Relaxed crystal structures

Ti2V2AlC2N (P63/mmc), relaxed in r2SCAN:
{"group": "P6_3/mmc", "cell": {"a": 2.947, "c": 23.04}, "sites": [["Al", "2c", "1/3", "2/3", 0.25], ["V", "4e", 0, 0, 0.1574], ["Ti", "4f", "1/3", "2/3", 0.0554], ["N", "2a", 0, 0, 0], ["C", "4f", "1/3", "2/3", 0.6105]]}

Sc2Mo2AlC2N (P63/mmc), relaxed in r2SCAN:
{"group": "P6_3/mmc", "cell": {"a": 3.088, "c": 24.042}, "sites": [["Al", "2c", "1/3", "2/3", 0.25], ["Mo", "4e", 0, 0, 0.1622], ["Sc", "4f", "1/3", "2/3", 0.0541], ["N", "2a", 0, 0, 0], ["C", "4f", "1/3", "2/3", 0.6145]]}

Sc2Mo2AlC2N (P63/mmc), relaxed in PBEsol:
{"group": "P6_3/mmc", "cell": {"a": 3.068, "c": 23.895}, "sites": [["Al", "2c", "1/3", "2/3", 0.25], ["Mo", "4e", 0, 0, 0.1618], ["Sc", "4f", "1/3", "2/3", 0.054], ["N", "2a", 0, 0, 0], ["C", "4f", "1/3", "2/3", 0.6142]]}

Sc2W2AlC2N (P63/mmc), relaxed in r2SCAN:
{"group": "P6_3/mmc", "cell": {"a": 3.076, "c": 24.127}, "sites": [["Al", "2c", "1/3", "2/3", 0.25], ["W", "4e", 0, 0, 0.1625], ["Sc", "4f", "1/3", "2/3", 0.0541], ["N", "2a", 0, 0, 0], ["C", "4f", "1/3", "2/3", 0.6141]]}

Hf2V2AlC2N (P63/mmc), relaxed in r2SCAN:
{"group": "P6_3/mmc", "cell": {"a": 3.082, "c": 23.6}, "sites": [["Al", "2c", "1/3", "2/3", 0.25], ["V", "4e", 0, 0, 0.1615], ["Hf", "4f", "1/3", "2/3", 0.0592], ["N", "2a", 0, 0, 0], ["C", "4f", "1/3", "2/3", 0.617]]}

Sc2W2AlC2N (P63/mmc), relaxed in r2SCAN:
{"group": "P6_3/mmc", "cell": {"a": 3.12, "c": 24.984}, "sites": [["Al", "2c", "1/3", "2/3", 0.25], ["Sc", "4e", 0, 0, 0.1512], ["W", "4f", "1/3", "2/3", 0.0546], ["N", "2a", 0, 0, 0], ["C", "4f", "1/3", "2/3", 0.5998]]}

Sc2W2AlC2N (R-3m), relaxed in r2SCAN:
{"group": "R-3m", "cell": {"a": 3.072, "c": 72.573}, "sites": [["Sc", "3a", 0, 0, 0], ["Sc", "3b", 0, 0, 0.5], ["Sc", "6c", 0, 0, 0.1306], ["W", "6c", 0, 0, 0.2972], ["W", "6c", 0, 0, 0.2388], ["Al", "6c", 0, 0, 0.0653], ["C", "6c", 0, 0, 0.3532], ["C", "6c", 0, 0, 0.4439], ["N", "6c", 0, 0, 0.1848]]}
